Relaxed structures: Pm-3m TmIn3(111) on P63/mmc BN(0001)

1 cell of TmIn3(111) on 7 of BN(0001), with [1-10] along [5-4-10]; the film is strained by +2.8% and +2.8% in the plane and −1.7% along its normal. The learned potential PET-MAD placed the film on the substrate, for up to three pairs of terminations. DFT then relaxed up to 6 Å on each side of the interface, with the rest of the substrate held and the rest of the film rigid, and the same atoms of each slab alone.

The interface (42 B, 15 In, 42 N and 5 Tm atoms), relaxed in r2SCAN+rVV10:
104
Lattice="-1.2511 6.5011 0 -5.0046 -4.3341 0 0 0 44.8" pbc="T T F"
B -4.988 -2.889 7.016
N -4.988 -1.444 7.016
N -2.486 -1.444 7.016
B -3.737 -0.722 7.016
B -1.234 -0.722 7.016
N -3.737 0.723 7.016
N -1.235 0.723 7.016
B -4.988 1.445 7.016
B -2.486 1.445 7.016
N -4.988 2.89 7.016
N -2.486 2.89 7.016
B -3.737 3.612 7.016
B -1.234 3.612 7.016
N -1.235 5.057 7.016
N -5.014 -2.898 10.339
B -5.014 -1.454 10.339
B -2.512 -1.454 10.339
N -3.763 -0.732 10.339
N -1.261 -0.731 10.339
B -3.763 0.713 10.339
B -1.261 0.713 10.339
N -5.014 1.436 10.339
N -2.512 1.436 10.339
B -5.014 2.88 10.339
B -2.512 2.88 10.339
N -3.763 3.603 10.339
N -1.261 3.603 10.339
B -1.261 5.047 10.339
B -5.005 -2.889 13.708
N -5.005 -1.445 13.708
N -2.502 -1.445 13.708
B -3.753 -0.722 13.708
B -1.251 -0.722 13.708
N -3.753 0.722 13.708
N -1.251 0.722 13.708
B -5.005 1.445 13.708
B -2.502 1.445 13.708
N -5.005 2.889 13.708
N -2.502 2.889 13.708
B -3.753 3.612 13.708
B -1.251 3.612 13.708
N -1.251 5.056 13.708
N -5.005 -2.889 16.943
B -5.005 -1.445 16.943
B -2.502 -1.445 16.943
N -3.753 -0.722 16.943
N -1.251 -0.722 16.943
B -3.753 0.722 16.943
B -1.251 0.722 16.943
N -5.005 1.445 16.943
N -2.502 1.445 16.943
B -5.005 2.889 16.943
B -2.502 2.889 16.943
N -3.753 3.612 16.943
N -1.251 3.612 16.943
B -1.251 5.056 16.943
B -5.006 -2.887 20.25
N -5.006 -1.442 20.249
N -2.504 -1.442 20.249
B -3.755 -0.72 20.249
B -1.252 -0.72 20.25
N -3.755 0.725 20.249
N -1.252 0.725 20.25
B -5.006 1.447 20.25
B -2.504 1.447 20.25
N -5.006 2.892 20.25
B -3.755 3.614 20.25
B -1.252 3.614 20.25
N -1.252 5.059 20.25
N -2.504 2.892 20.251
N -5.012 -2.889 23.543
N -3.761 -0.722 23.544
N -1.259 -0.721 23.542
B -3.762 0.722 23.549
B -1.259 0.724 23.546
N -5.013 1.445 23.541
N -2.51 1.446 23.544
B -5.013 2.889 23.547
B -2.51 2.89 23.539
N -3.761 3.612 23.55
N -1.26 3.612 23.549
B -1.26 5.058 23.547
B -5.011 -1.444 23.551
B -2.511 -1.443 23.552
In -4.385 -2.471 27.141
In -1.942 -0.335 27.134
In -4.971 0.719 27.132
Tm -2.518 2.91 27.407
In -2.543 -2.122 29.844
In -5.609 -1.06 29.843
In -3.161 1.05 29.843
Tm -0.019 0.006 29.884
Tm -3.774 -0.72 32.449
In -1.272 1.447 32.449
In -4.399 2.531 32.449
In -1.897 4.698 32.449
Tm -2.519 2.889 35.026
In -4.389 -2.498 35.083
In -1.927 -0.367 35.081
In -5.004 0.704 35.081
Tm -0.019 0.004 37.588
In -2.539 -2.137 37.785
In -5.602 -1.07 37.785
In -3.158 1.039 37.781

The strained slab of Pm-3m TmIn3(111) alone (15 In and 5 Tm atoms), relaxed in r2SCAN+rVV10:
20
Lattice="-1.2511 6.5011 0 -5.0046 -4.3341 0 0 0 24" pbc="T T F"
In -4.379 -2.466 6.682
In -1.936 -0.319 6.666
In -4.97 0.73 6.668
Tm -2.513 2.922 6.973
In -2.538 -2.103 9.395
In -5.6 -1.043 9.394
Tm -0.013 0.023 9.438
In -3.156 1.063 9.396
Tm -3.767 -0.702 12.003
In -1.265 1.465 12.003
In -4.392 2.548 12.003
In -1.89 4.715 12.003
In -4.382 -2.481 14.636
In -1.92 -0.349 14.635
In -4.997 0.722 14.634
Tm -2.512 2.906 14.579
Tm -0.012 0.022 17.142
In -2.532 -2.119 17.338
In -5.595 -1.052 17.339
In -3.151 1.057 17.335
